Relaxed crystal structures

Li4ZnFe3O8 (R-3m), relaxed in r2SCAN:
{"group": "R-3m", "cell": {"a": 5.885, "c": 14.359}, "sites": [["Li", "3a", 0, 0, 0], ["Li", "9e", 0.5, 0, 0], ["Zn", "3b", 0, 0, 0.5], ["Fe", "9d", 0.5, 0, 0.5], ["O", "6c", 0, 0, 0.247], ["O", "18h", 0.1587, 0.8413, 0.0915]]}

ZnCo4Fe3O8 (R-3m), relaxed in r2SCAN:
{"group": "R-3m", "cell": {"a": 6.028, "c": 14.585}, "sites": [["Co", "3a", 0, 0, 0], ["Co", "9e", 0.5, 0, 0], ["Zn", "3b", 0, 0, 0.5], ["Fe", "9d", 0.5, 0, 0.5], ["O", "6c", 0, 0, 0.2505], ["O", "18h", 0.1662, 0.8338, 0.086]]}

Cs4Fe3RuO8 (P-4), relaxed in r2SCAN:
{"group": "P-4", "cell": {"a": 6.001, "c": 8.404}, "sites": [["Ru", "1a", 0, 0, 0], ["Fe", "1d", 0.5, 0.5, 0.5], ["Fe", "2g", 0, 0.5, 0.2602], ["Cs", "1b", 0, 0, 0.5], ["Cs", "1c", 0.5, 0.5, 0], ["Cs", "2g", 0, 0.5, 0.7428], ["O", "4h", 0.08, 0.26, 0.1348], ["O", "4h", 0.5764, 0.7502, 0.6198]]}

K4Fe3RuO8 (P-4), relaxed in r2SCAN:
{"group": "P-4", "cell": {"a": 5.668, "c": 8.04}, "sites": [["Ru", "1a", 0, 0, 0], ["Fe", "1d", 0.5, 0.5, 0.5], ["Fe", "2g", 0, 0.5, 0.2593], ["K", "1b", 0, 0, 0.5], ["K", "1c", 0.5, 0.5, 0], ["K", "2g", 0, 0.5, 0.7319], ["O", "4h", 0.1362, 0.2602, 0.1361], ["O", "4h", 0.6288, 0.7526, 0.6176]]}

Ba4Fe3CrO8 (P-4), relaxed in r2SCAN:
{"group": "P-4", "cell": {"a": 6.087, "c": 6.648}, "sites": [["Cr", "1a", 0, 0, 0], ["Fe", "1d", 0.5, 0.5, 0.5], ["Fe", "2g", 0, 0.5, 0.247], ["Ba", "1b", 0, 0, 0.5], ["Ba", "1c", 0.5, 0.5, 0], ["Ba", "2g", 0, 0.5, 0.7495], ["O", "4h", 0.1595, 0.2533, 0.1194], ["O", "4h", 0.6582, 0.7527, 0.62]]}

Ba4Fe3CrO8 (P4/mmm), relaxed in r2SCAN:
{"group": "P4/mmm", "cell": {"a": 5.681, "c": 7.711}, "sites": [["Cr", "1a", 0, 0, 0], ["Fe", "1c", 0.5, 0.5, 0], ["Fe", "1b", 0, 0, 0.5], ["Fe", "1d", 0.5, 0.5, 0.5], ["Ba", "4i", 0, 0.5, 0.2489], ["O", "4j", 0.2495, 0.2495, 0], ["O", "4k", 0.2495, 0.2495, 0.5]]}

Sr4Fe3CrO8 (P4/mmm), relaxed in r2SCAN:
{"group": "P4/mmm", "cell": {"a": 5.61, "c": 6.95}, "sites": [["Cr", "1a", 0, 0, 0], ["Fe", "1c", 0.5, 0.5, 0], ["Fe", "1b", 0, 0, 0.5], ["Fe", "1d", 0.5, 0.5, 0.5], ["Sr", "4i", 0, 0.5, 0.2486], ["O", "4j", 0.2495, 0.2495, 0], ["O", "4k", 0.2495, 0.2495, 0.5]]}

Ca4Fe3CrO8 (P-42m), relaxed in r2SCAN:
{"group": "P-42m", "cell": {"a": 5.513, "c": 6.413}, "sites": [["Ca", "4m", 0, 0.5, 0.248], ["Fe", "1a", 0, 0, 0], ["Fe", "1b", 0.5, 0.5, 0.5], ["Fe", "1c", 0, 0, 0.5], ["Cr", "1d", 0.5, 0.5, 0], ["O", "4n", 0.2504, 0.2504, 0.0121], ["O", "4n", 0.2503, 0.2503, 0.5174]]}

ZnCo4Fe3O8 (Pmm2), relaxed in r2SCAN:
{"group": "Pmm2", "cell": {"a": 6.319, "b": 6.379, "c": 4.556}, "sites": [["Zn", "1a", 0, 0, 0], ["Co", "4i", 0.2557, 0.2773, 0.4858], ["Fe", "1b", 0, 0.5, 0.9214], ["Fe", "1c", 0.5, 0, 0.0506], ["Fe", "1d", 0.5, 0.5, 0.908], ["O", "2e", 0.2435, 0, 0.2604], ["O", "2f", 0.2493, 0.5, 0.1926], ["O", "2g", 0, 0.2365, 0.7298], ["O", "2h", 0.5, 0.225, 0.7405]]}

Sr4Fe3CrO8 (I4/mmm), relaxed in r2SCAN:
{"group": "I4/mmm", "cell": {"a": 7.934, "c": 6.95}, "sites": [["Cr", "2a", 0, 0, 0], ["Fe", "2b", 0, 0, 0.5], ["Fe", "4c", 0, 0.5, 0], ["Sr", "8f", 0.25, 0.25, 0.25], ["O", "8i", 0.2505, 0, 0], ["O", "8j", 0.2515, 0.5, 0]]}

NiMn4Fe3O8 (R-3m), relaxed in r2SCAN:
{"group": "R-3m", "cell": {"a": 6.104, "c": 15.092}, "sites": [["Ni", "3a", 0, 0, 0], ["Mn", "9e", 0.5, 0, 0], ["Mn", "3b", 0, 0, 0.5], ["Fe", "9d", 0.5, 0, 0.5], ["O", "6c", 0, 0, 0.2532], ["O", "18h", 0.163, 0.837, 0.0849]]}

NiMn4Fe3O8 (R-3), relaxed in PBE+U:
{"group": "R-3", "cell": {"a": 6.294, "c": 15.251}, "sites": [["Ni", "3a", 0, 0, 0], ["Mn", "3b", 0, 0, 0.5], ["Mn", "9e", 0.5, 0, 0], ["Fe", "9d", 0.5, 0, 0.5], ["O", "6c", 0, 0, 0.2533], ["O", "18f", 0.0112, 0.4931, 0.7514]]}
